Relaxed structures from a DFT study of an O vacancy near the interface of amorphous Al2O3 on amorphous InGaZnO4

They can include metastable forms and reference structures, such as a clean host or a free molecule. Learned potentials proposed many of the starting structures, and made any amorphous part.

A periodic cell (Al52Ga20In20O157Zn20), relaxed in r2SCAN:
269
Lattice="11 0 0 0 11 0 0 0 25.6374" pbc="T T T"
O 0.175 9.935 0.207
O 7.372 9.081 0.385
Ga 8.885 3.106 0.515
In 2.623 3.971 0.512
Zn 3.439 0.607 0.645
O 1.366 7.574 0.939
Ga 5.679 5.013 1.018
In 10.944 6.029 1.045
In 3.471 7.593 1.048
Zn 6.61 10.729 0.959
O 9.085 4.883 1.061
In 9.323 8.953 1.148
O 5.852 3.105 1.205
O 3.902 5.442 1.236
O 3.215 9.91 1.637
O 0.447 0.866 1.733
O 3.027 2.224 1.696
Zn 1.342 9.944 1.863
O 9.329 2.282 2.12
O 1.059 4.529 2.073
Zn 0.256 2.79 2.191
O 8.54 10.519 2.383
O 5.592 0.214 2.493
O 9.613 7.315 2.482
Ga 5.692 2.041 2.627
O 6.419 5.607 2.648
Zn 8.43 5.625 2.824
Ga 10.058 0.438 2.94
O 4.356 7.753 2.974
O 0.152 9.71 3.396
Ga 2.801 2.035 3.527
O 1.106 6.748 3.626
In 4.114 9.907 3.587
O 7.066 2.015 3.84
O 4.533 2.715 3.92
Zn 8.756 2.843 3.893
Zn 5.037 4.753 3.942
Ga 1.349 4.923 3.94
Ga 10.693 7.902 3.913
O 1.302 2.97 4.064
Zn 2.944 7.098 4.222
O 2.761 0.411 4.332
O 9.36 4.589 4.257
In 6.04 7.387 4.343
In 7.281 10.878 4.295
O 3.204 5.129 4.511
O 10.021 1.362 4.55
O 5.851 9.429 4.648
Zn 1.355 10.092 4.982
O 7.899 6.965 5.088
O 2.849 8.821 5.073
O 6.232 4.283 5.436
Ga 5.718 2.491 5.534
O 8.703 10.047 5.562
Zn 0.152 2.978 5.692
O 10.658 8.116 5.712
O 0.895 4.947 5.858
O 6.604 0.986 6.042
In 8.313 5.077 5.986
O 4.937 6.8 6.092
In 9.773 0.532 6.53
In 2.832 4.222 6.503
O 4.151 2.456 6.606
Zn 0.316 6.576 6.74
In 8.696 8.254 6.672
O 0.814 10.754 6.745
In 3.838 8.352 6.905
Zn 2.757 0.966 6.98
O 9.746 2.66 7.033
O 1.535 2.598 7.125
O 4.133 10.442 7.291
Zn 5.683 5.485 7.387
O 9.454 6.32 7.431
O 1.738 7.724 7.628
In 6.353 10.84 7.721
O 7.41 4.466 7.776
O 7.035 8.838 7.849
Ga 0.817 9.338 7.951
O 4.059 4.585 8.143
O 8.434 0.442 8.181
In 8.075 2.579 8.49
Ga 4.407 2.727 8.578
O 6.07 1.903 8.674
O 10.114 9.068 8.664
In 0.245 3.087 8.781
Zn 8.516 5.544 9.044
O 4.189 8.361 9.024
O 3.296 1.214 9.079
Ga 3.851 10.263 9.204
O 5.985 6.154 9.282
O 1.951 9.808 9.389
O 10.916 1.183 9.59
O 9.414 3.831 9.636
Zn 2.289 7.643 9.591
In 6.3 8.189 9.69
O 5.641 10.432 9.871
O 1.716 3.939 9.977
In 9.346 10.937 10.028
Zn 1.635 0.591 10.091
Ga 10.006 7.925 10.188
Ga 4.706 5.29 10.271
O 8.35 7.078 10.272
O 4.566 3.417 10.415
O 0.535 6.984 10.429
Zn 6.094 1.329 10.578
O 8.047 1.516 10.62
O 3.235 6.413 10.751
Ga 2.886 3.043 11.175
O 9.786 9.391 11.366
In 1.264 5.382 11.594
O 2.196 1.44 11.694
In 9.208 2.874 11.66
O 3.429 9.329 11.81
O 5.465 5.914 11.995
Zn 7.547 6.268 11.96
Ga 4.265 7.49 11.971
O 5.941 8.475 11.978
O 10.982 3.718 12.171
O 5.227 1.225 12.269
Zn 5.058 10.322 12.318
O 8.164 4.533 12.426
O 2.838 4.25 12.542
O 10.142 1.137 12.798
Ga 0.968 1.32 13.035
Ga 9.831 8.936 13.162
O 8.355 7.72 13.272
Ga 2.321 9.104 13.279
Zn 4.384 4.893 13.392
O 3.285 7.333 13.502
O 0.589 8.275 13.452
Ga 5.954 2.042 13.696
O 0.632 5.603 13.703
O 7.802 2.194 13.843
Ga 6.741 8.438 13.767
O 1.581 10.776 13.833
Al 0.033 3.994 13.915
O 5.89 3.851 14.037
Al 7.787 4.05 14.073
O 6.31 10.191 14.056
O 1.005 2.593 14.351
Al 0.702 6.994 14.691
O 9.53 9.926 14.669
In 9.334 1.048 14.792
O 9.512 3.85 14.856
O 7.509 5.563 15.059
O 3.171 9.25 15.071
O 5.764 7.6 15.216
O 4.162 5.7 15.344
Al 3.696 7.519 15.303
O 5.339 1.439 15.378
Al 2.003 10.48 15.54
Al 6.221 10.925 15.649
O 10.284 7.258 15.69
O 3.105 3.41 15.834
Al 5.858 5.672 15.807
O 2.037 6.788 15.784
Al 8.708 6.499 16.012
Al 1.444 2.541 16.093
Al 2.533 5.067 16.116
O 7.846 0.315 16.24
Al 9.879 8.996 16.186
O 2.288 1.006 16.278
O 8.204 8.22 16.347
O 0.578 9.691 16.295
Al 4.636 2.766 16.385
O 0.748 4.272 16.377
O 10.576 1.873 16.482
Al 9.883 3.585 16.669
O 5.775 4.093 16.773
O 5.586 9.759 16.797
Al 6.53 8.194 16.904
O 8.105 2.831 17.244
O 8.975 5.162 17.196
O 4.03 7.684 17.314
O 6.655 6.365 17.38
Al 7.309 4.355 17.603
O 2.834 10.214 17.728
Al 7.914 1.175 17.767
O 4.334 1.949 17.909
O 2.653 5.216 17.899
Al 4.264 9.323 17.866
Al 1.105 9.614 17.972
Al 2.696 1.064 18.114
O 1.588 2.533 18.088
Al 2.794 6.894 18.334
O 10.165 9.108 18.32
O 10.343 3.504 18.515
Al 1.171 4.312 18.488
O 1.429 7.986 18.471
Al 10.922 1.771 18.614
O 6.507 0.559 18.683
O 9.344 0.811 18.731
O 6.755 8.495 18.693
O 0.894 0.148 18.821
O 0.17 5.787 18.804
Al 9.509 5.084 19.118
Al 7.233 6.791 19.133
Al 10.744 7.483 19.099
O 7.519 4.766 19.323
O 8.988 6.877 19.289
Al 5.133 1.543 19.444
Al 9.512 10.27 19.559
O 4.582 9.372 19.674
Al 6.412 9.95 19.762
O 3.387 0.931 19.89
O 3.45 6.778 19.995
O 1.837 4.232 20.338
O 0.449 1.839 20.414
O 5.982 2.852 20.435
O 5.984 6.398 20.373
O 8.031 10.171 20.463
Al 1.011 0.136 20.685
Al 6.259 4.664 20.802
O 9.888 4.782 20.848
O 0.2 7.639 20.809
Al 4.854 7.756 20.786
O 5.612 0.377 20.935
O 2.197 9.728 20.918
O 10.487 10.273 20.991
Al 3.814 10.564 20.961
Al 2.939 5.44 21.053
Al 1.191 2.994 21.438
O 6.229 8.785 21.405
Al 10.993 6.042 21.576
Al 6.64 1.724 21.706
O 4.402 4.639 21.772
Al 1.722 8.147 21.776
O 1.74 6.236 22.087
Al 7.587 9.621 22.079
O 8.352 2.202 22.167
Al 9.136 3.87 22.175
O 7.395 4.683 22.193
O 3.711 8.021 22.203
O 1.005 0.375 22.501
O 2.614 2.531 22.488
O 10.982 3.45 22.638
O 3.825 0.015 22.81
Al 10.61 10.174 22.784
Al 4.14 3.324 22.941
O 7.158 0.174 23.007
O 10.015 6.176 22.98
O 9 9.079 22.953
O 5.592 2.202 23.116
O 0.665 8.751 23.232
Al 2.382 0.94 23.316
Al 5.409 0.126 23.661
Al 8.473 1.261 23.712
Al 9.354 7.534 23.727
Al 7.582 5.195 23.887
Al 4.122 8.327 23.87
O 5.596 9.361 23.961
O 9.931 0.359 24.061
O 9.028 4.137 24.07
O 7.662 6.969 24.138
Al 10.824 3.925 24.297
O 4.053 3.321 24.7
O 2.744 8.667 24.81
Al 6.516 8.111 24.878
O 1.94 0.948 24.989
O 6.388 4.537 24.963
Al 0.962 8.49 25.025
O 7.683 2.015 25.128
Al 5.82 2.66 25.071
O 1.021 4.895 25.078
O 4.999 7.267 25.111
O 5.289 0.795 25.32
O 10.179 7.662 25.274
O 10.612 2.53 25.411
Al 0.208 0.772 25.489

A periodic cell (Al52Ga20In20O157Zn20, charge +2), relaxed in HSE06:
269
Lattice="11 0 0 0 11 0 0 0 25.6374" pbc="T T T"
O 7.566 9.346 0.221
O 5.554 7.185 0.321
O 0.214 9.909 0.266
Ga 8.285 3.562 0.448
In 2.61 3.99 0.53
Zn 3.492 0.565 0.72
Zn 6.592 10.822 0.851
Ga 5.712 5.393 1.005
O 1.409 7.644 1.006
In 3.568 7.593 1.037
O 9.014 5.202 1.071
In 10.972 6.081 1.108
O 6.006 3.195 1.243
O 3.863 5.442 1.24
In 9.383 9.025 1.157
O 3.048 2.246 1.629
O 3.302 9.804 1.593
Zn 10.941 2.848 1.724
O 0.375 0.907 1.789
O 9.029 2.552 1.781
Zn 1.435 9.676 1.843
O 0.948 4.445 2.13
O 5.54 0.277 2.325
O 9.697 7.427 2.515
Ga 5.823 2.052 2.614
O 8.778 10.457 2.611
O 6.407 5.642 2.78
Zn 8.46 5.712 2.916
O 4.377 7.722 3.03
Ga 10.35 0.253 3.164
Ga 2.862 2.008 3.446
O 0.394 9.655 3.49
In 4.26 9.872 3.519
O 1.155 6.687 3.629
Zn 8.823 2.766 3.689
O 7.133 1.898 3.88
O 4.612 2.659 3.883
Ga 1.387 4.849 3.943
Zn 5.064 4.674 3.961
Ga 10.793 7.878 3.955
O 2.865 0.331 4.131
Zn 2.975 7.079 4.249
O 1.602 2.979 4.301
O 9.285 4.513 4.269
In 6.085 7.364 4.323
O 6.073 9.421 4.411
In 7.512 10.865 4.416
O 3.253 5.136 4.523
O 10.083 1.385 4.578
Zn 1.594 10.105 5.036
O 7.939 6.935 5.074
O 3.017 8.801 5.116
Ga 5.742 2.377 5.535
O 6.232 4.176 5.476
Zn 0.141 2.868 5.668
O 10.701 8.039 5.733
O 0.88 4.876 5.846
O 8.861 10.079 5.764
In 8.271 5.027 5.974
O 6.669 0.915 6.112
O 5.066 6.807 6.099
In 2.802 4.018 6.351
O 4.146 2.303 6.555
Zn 0.342 6.489 6.74
In 8.771 8.204 6.722
O 0.919 10.69 6.766
In 9.876 0.483 6.855
In 3.924 8.28 6.951
Zn 2.773 0.89 7.086
O 9.753 2.58 7.106
O 1.509 2.517 7.169
O 4.213 10.359 7.331
Zn 5.646 5.389 7.393
O 9.454 6.236 7.388
O 1.825 7.628 7.607
O 7.429 4.435 7.787
O 7.064 8.792 7.849
In 6.437 10.814 7.821
Ga 0.885 9.221 7.915
O 3.995 4.481 7.983
O 8.457 0.413 8.444
In 8.067 2.57 8.546
Ga 4.387 2.705 8.533
O 10.178 8.887 8.507
O 6.058 1.909 8.678
In 0.251 3.051 8.788
Zn 8.545 5.532 9.022
O 3.33 1.157 9.077
O 4.234 8.296 9.058
Ga 3.896 10.187 9.219
O 5.938 6.082 9.295
O 10.938 1.066 9.415
O 1.992 9.733 9.361
O 9.454 3.84 9.646
Zn 2.277 7.559 9.592
In 6.318 8.117 9.666
O 5.665 10.405 9.902
Zn 1.654 0.529 10.023
O 1.633 3.945 10.018
Ga 9.993 7.953 10.122
O 8.335 7.079 10.237
O 4.489 3.42 10.376
Ga 4.708 5.274 10.369
O 0.492 6.967 10.437
In 9.379 0.216 10.46
Zn 6.025 1.379 10.582
O 7.962 1.737 10.693
O 3.219 6.385 10.786
Ga 2.827 3.053 11.175
O 9.733 9.378 11.329
O 2.131 1.434 11.622
In 1.187 5.364 11.633
In 9.166 3.075 11.696
O 3.431 9.316 11.819
O 5.428 5.9 12.046
Zn 7.524 6.357 11.983
Ga 4.239 7.485 11.991
O 5.938 8.428 11.988
O 5.21 1.214 12.284
O 10.974 3.677 12.305
Zn 5.062 10.305 12.306
O 10.075 1.026 12.525
O 8.103 4.632 12.482
O 2.791 4.228 12.563
Ga 0.885 1.278 12.93
Ga 9.809 8.942 13.141
O 8.325 7.763 13.292
Ga 2.302 9.099 13.275
Zn 4.343 4.86 13.429
O 0.553 8.292 13.442
O 3.25 7.35 13.516
Ga 5.948 2.019 13.707
O 0.549 5.637 13.665
O 7.804 2.198 13.806
Ga 6.7 8.443 13.801
O 1.537 10.764 13.782
O 5.866 3.821 14.059
Al 0.059 4.007 14.095
Al 7.733 4.07 14.104
O 6.276 10.191 14.073
O 0.808 2.394 14.352
O 9.519 9.985 14.63
Al 0.653 7.008 14.673
In 9.314 1.087 14.763
O 9.425 3.828 14.872
O 7.458 5.575 15.098
O 3.103 9.251 15.091
O 5.729 7.602 15.244
Al 3.628 7.514 15.316
O 5.325 1.444 15.391
O 4.112 5.696 15.35
Al 1.924 10.488 15.498
O 10.233 7.288 15.668
Al 6.198 10.929 15.666
O 3.058 3.388 15.795
Al 5.804 5.698 15.834
O 1.977 6.776 15.773
O 0.68 4.255 16.023
Al 8.668 6.522 16.021
Al 1.395 2.513 16.058
Al 2.454 5.043 16.08
Al 9.838 9.024 16.144
O 7.821 0.35 16.235
O 2.235 0.986 16.279
O 8.171 8.251 16.348
O 0.522 9.706 16.299
Al 4.602 2.779 16.377
O 10.512 1.881 16.526
Al 9.813 3.593 16.664
O 5.728 4.115 16.792
O 5.56 9.758 16.813
Al 6.506 8.201 16.925
O 8.964 5.194 17.208
O 8.072 2.87 17.271
O 3.96 7.669 17.301
O 6.633 6.374 17.403
Al 7.271 4.397 17.606
Al 7.88 1.205 17.767
Al 4.202 9.313 17.822
O 2.786 10.224 17.771
O 4.289 1.964 17.906
O 2.511 5.196 17.867
O 1.551 2.581 18.039
Al 1.054 9.63 17.979
Al 2.649 1.078 18.096
Al 2.724 6.872 18.319
O 10.143 9.135 18.355
O 10.363 3.56 18.48
O 1.381 7.993 18.491
Al 10.876 1.794 18.557
O 6.473 0.586 18.693
O 9.297 0.852 18.748
Al 1.176 4.284 18.689
O 6.721 8.486 18.716
O 0.845 0.193 18.795
O 0.183 5.79 18.968
Al 9.485 5.092 19.132
Al 10.7 7.51 19.124
Al 7.215 6.79 19.151
O 7.496 4.784 19.335
O 8.969 6.875 19.287
Al 5.094 1.569 19.439
O 4.552 9.358 19.631
Al 9.483 10.309 19.563
Al 6.371 9.967 19.745
O 3.34 0.96 19.887
O 3.453 6.726 19.958
O 0.431 1.903 20.383
O 1.89 4.172 20.411
O 5.993 6.408 20.424
O 7.991 10.163 20.443
O 5.971 2.859 20.452
Al 0.963 0.2 20.652
Al 4.835 7.756 20.749
Al 6.279 4.67 20.836
O 0.074 7.705 20.849
Al 3.758 10.524 20.838
O 5.536 0.369 20.932
O 9.838 4.741 20.862
O 2.116 9.777 20.868
O 10.443 10.363 21.002
Al 2.924 5.456 21.086
O 6.161 8.822 21.448
Al 1.193 2.95 21.507
Al 10.885 6.064 21.557
Al 6.619 1.703 21.691
Al 1.63 8.172 21.708
O 4.383 4.653 21.81
O 1.653 6.273 22.02
O 3.608 8.121 22.07
Al 7.589 9.602 22.054
O 8.328 2.179 22.196
Al 9.146 3.825 22.211
O 7.408 4.662 22.253
O 0.988 0.455 22.474
O 2.635 2.481 22.567
O 10.988 3.492 22.67
Al 10.601 10.239 22.787
Al 4.152 3.32 22.948
O 9.833 6.19 22.942
O 9.033 9.13 22.92
O 3.783 10.775 22.898
O 7.145 0.127 23.008
O 5.496 2.088 23.066
O 0.715 8.836 23.235
Al 2.371 0.887 23.346
Al 3.863 8.979 23.543
Al 5.445 0.185 23.669
Al 8.449 1.244 23.746
Al 9.354 7.612 23.734
Al 7.732 5.323 23.867
O 9.935 0.382 24.111
O 7.652 7.091 24.122
O 5.486 9.335 24.133
O 9.088 4.107 24.189
Al 10.897 3.89 24.365
O 4.157 3.458 24.702
O 2.813 8.453 24.774
O 2.031 0.675 25.005
O 7.554 2.042 25.038
Al 6.561 8.187 25.004
Al 0.992 8.461 25.019
Al 5.782 2.685 25.143
O 6.678 4.607 25.122
O 1.02 4.986 25.131
O 10.239 7.689 25.25
O 5.233 0.849 25.298
O 0.054 2.495 25.379
Al 0.289 0.73 25.545

A periodic cell (Al52Ga20In20O157Zn20, charge +1, net moment 1 μB), relaxed in HSE06:
269
Lattice="11 0 0 0 11 0 0 0 25.6374" pbc="T T T"
O 0.251 9.889 0.207
Ga 8.31 3.709 0.301
O 7.561 9.439 0.28
O 5.563 7.104 0.392
In 2.545 3.922 0.486
Zn 6.918 0.227 0.689
Zn 3.549 0.531 0.686
O 8.924 5.312 1.048
Ga 5.641 5.26 1.063
In 10.914 6.101 1.141
In 3.51 7.48 1.106
O 1.352 7.691 1.098
In 9.415 9.061 1.072
O 5.843 3.228 1.174
O 3.793 5.366 1.3
O 3.059 2.202 1.635
O 9.094 2.66 1.614
Zn -0.001 2.852 1.629
O 3.329 9.776 1.571
O 0.389 0.921 1.712
Zn 1.449 9.662 1.81
O 0.897 4.463 2.176
O 5.771 0.287 2.308
O 9.656 7.497 2.514
O 8.794 10.56 2.474
Ga 5.798 2.103 2.572
O 6.356 5.599 2.813
Zn 8.413 5.781 2.922
Ga 10.363 0.276 3.085
O 4.314 7.688 3.055
Ga 2.843 2.019 3.439
Zn 8.857 2.846 3.526
O 0.399 9.702 3.474
In 4.262 9.873 3.458
O 1.096 6.711 3.686
O 7.169 2.031 3.793
O 4.598 2.664 3.881
Ga 10.758 7.945 3.942
Zn 5.004 4.679 3.979
Ga 1.357 4.868 3.959
O 2.884 0.334 4.099
In 7.383 10.909 4.148
O 9.286 4.552 4.244
Zn 2.909 7.101 4.287
In 6.015 7.339 4.312
O 1.628 3.002 4.35
O 6.023 9.393 4.392
O 10.116 1.446 4.474
O 3.217 5.168 4.561
O 7.888 6.902 5.01
Zn 1.603 10.164 5.028
O 2.983 8.828 5.112
Ga 5.687 2.409 5.517
O 6.18 4.204 5.504
O 8.752 10.072 5.504
Zn 0.135 2.962 5.681
O 10.625 8.102 5.729
O 6.562 0.882 5.937
O 0.859 4.92 5.876
In 8.251 5.007 5.954
O 5.033 6.842 6.122
In 2.784 4.05 6.386
In 9.774 0.544 6.487
O 4.125 2.331 6.588
In 8.659 8.232 6.575
Zn 0.283 6.548 6.727
O 0.824 10.74 6.72
In 3.86 8.312 6.94
O 9.722 2.607 7.018
Zn 2.727 0.95 7.131
O 1.485 2.548 7.193
O 4.142 10.406 7.298
Zn 5.633 5.415 7.393
O 9.394 6.31 7.366
O 1.732 7.715 7.611
In 6.37 10.824 7.671
O 7.421 4.444 7.776
O 7.055 8.818 7.802
Ga 0.822 9.326 7.932
O 3.995 4.506 8.002
O 8.44 0.426 8.142
In 8.084 2.561 8.492
O 6.083 1.895 8.648
Ga 4.417 2.73 8.561
O 10.133 9.067 8.653
In 0.246 3.03 8.831
Zn 8.549 5.519 9.01
O 4.197 8.342 9.03
O 3.335 1.183 9.128
Ga 3.887 10.239 9.194
O 5.919 6.126 9.283
O 1.976 9.787 9.36
O 10.971 1.099 9.554
O 9.425 3.79 9.619
Zn 2.263 7.62 9.585
In 6.296 8.153 9.647
O 5.704 10.39 9.78
O 1.688 3.914 10.002
In 9.371 10.921 9.975
Zn 1.667 0.521 10.173
O 8.333 7.062 10.226
Ga 9.99 7.913 10.156
O 4.53 3.447 10.371
Ga 4.708 5.306 10.38
O 0.499 6.947 10.4
Zn 6.138 1.242 10.553
O 8.09 1.487 10.587
O 3.224 6.444 10.772
Ga 2.878 3.033 11.179
O 9.752 9.381 11.318
In 1.237 5.359 11.594
O 2.18 1.442 11.739
In 9.172 2.844 11.715
O 3.383 9.375 11.872
O 5.448 5.944 12.037
Zn 7.544 6.271 11.972
Ga 4.229 7.532 11.997
O 5.895 8.497 11.958
O 5.272 1.222 12.246
O 10.929 3.735 12.17
O 8.124 4.519 12.411
Zn 4.997 10.34 12.431
O 2.857 4.276 12.501
O 10.15 1.151 12.825
Ga 0.972 1.31 13.108
Ga 9.796 8.923 13.113
O 8.298 7.747 13.216
Zn 4.359 4.905 13.446
O 0.549 8.27 13.44
Ga 2.283 9.121 13.351
O 3.269 7.36 13.53
Ga 5.949 2.046 13.704
O 0.633 5.593 13.674
O 7.801 2.2 13.817
Ga 6.691 8.435 13.769
Al 0.001 3.999 13.918
O 1.528 10.768 13.937
O 5.879 3.847 14.03
Al 7.764 4.067 14.077
O 6.251 10.183 14.084
O 1.02 2.638 14.351
O 9.486 9.924 14.599
Al 0.665 6.973 14.67
In 9.305 1.05 14.8
O 9.482 3.885 14.852
O 7.473 5.577 15.061
O 3.102 9.233 15.127
O 5.749 7.611 15.231
Al 3.652 7.511 15.339
O 5.324 1.45 15.381
O 4.139 5.702 15.362
O 10.212 7.229 15.616
Al 1.94 10.443 15.672
Al 6.19 10.931 15.68
Al 5.836 5.684 15.84
O 1.986 6.768 15.774
O 3.075 3.405 15.864
Al 1.393 2.538 16.114
Al 2.491 5.056 16.132
Al 8.656 6.478 16.066
Al 9.831 8.964 16.062
O 7.829 0.298 16.236
O 2.232 1.008 16.317
O 10.526 1.878 16.411
Al 4.602 2.758 16.419
O 0.708 4.266 16.4
O 8.197 8.23 16.381
O 0.463 9.663 16.387
Al 9.848 3.573 16.681
O 5.752 4.094 16.787
O 5.542 9.759 16.813
Al 6.512 8.213 16.933
O 8.083 2.8 17.233
O 8.93 5.135 17.22
O 3.972 7.681 17.303
O 6.646 6.387 17.379
Al 7.29 4.308 17.623
O 2.724 10.172 17.71
Al 7.919 1.151 17.777
Al 4.191 9.325 17.847
O 4.297 1.921 17.928
O 2.6 5.223 17.896
Al 2.635 1.05 18.149
O 1.529 2.528 18.119
Al 0.976 9.572 18.092
Al 2.749 6.89 18.342
O 10.292 3.478 18.535
Al 1.134 4.315 18.497
O 1.381 7.947 18.59
O 10.184 9.073 18.562
O 6.5 0.554 18.668
Al 10.899 1.786 18.733
O 6.729 8.492 18.724
O 9.337 0.804 18.765
O 0.858 0.167 18.888
O 0.113 5.74 18.884
Al 7.207 6.779 19.138
Al 9.462 5.032 19.209
O 7.448 4.727 19.337
O 8.938 6.816 19.339
Al 10.688 7.423 19.272
Al 5.114 1.52 19.465
O 4.556 9.363 19.643
Al 9.5 10.289 19.655
Al 6.393 9.979 19.777
O 3.345 0.892 19.892
O 3.476 6.757 19.952
O 1.887 4.244 20.311
O 5.966 6.397 20.367
O 0.445 1.876 20.511
O 5.933 2.83 20.472
O 8.002 10.166 20.499
Al 4.86 7.773 20.717
Al 0.978 0.157 20.756
Al 6.166 4.638 20.772
O 5.577 0.369 20.892
O 9.755 4.697 20.944
O 2.111 9.725 20.908
Al 3.775 10.5 20.935
Al 2.935 5.48 21.037
O 0.084 7.462 21.004
O 10.446 10.329 21.102
Al 1.312 3.02 21.445
O 6.192 8.798 21.475
O 4.378 4.656 21.746
Al 6.595 1.683 21.793
Al 0.041 5.762 21.794
Al 1.637 8.13 21.773
O 3.657 8.114 22.047
O 1.804 6.267 22.14
Al 7.598 9.627 22.122
O 8.239 2.365 22.235
O 7.17 4.858 22.305
Al 8.869 4.196 22.393
O 2.686 2.424 22.487
O 0.998 0.404 22.569
O 0.446 3.976 22.624
O 3.87 10.893 22.767
Al 4.126 3.339 22.909
Al 10.597 10.21 22.886
O 7.042 0.132 23.006
O 9.04 9.066 22.998
O 5.57 2.326 23.126
O 9.76 5.922 23.079
Al 2.464 0.826 23.31
O 0.743 8.803 23.279
Al 6.577 5.749 23.706
Al 9.271 7.45 23.742
Al 4.133 8.097 23.679
Al 5.384 10.93 23.705
Al 8.668 1.693 23.84
O 7.536 7.172 24.146
O 9.972 0.519 24.172
O 9.307 3.523 24.188
O 5.409 9.188 24.233
Al 0.094 3.905 24.311
O 4.057 3.503 24.669
O 2.827 8.033 24.775
O 2.148 0.518 24.971
Al 5.705 2.658 25.025
Al 1.006 8.364 25.012
O 6.627 4.594 25.058
O 5.197 0.826 25.231
O 7.495 1.967 25.174
O 0.976 5.116 25.209
O 10.224 7.642 25.226
Al 6.565 8.238 25.191
O 0.58 2.553 25.325
Al 0.428 0.725 25.478
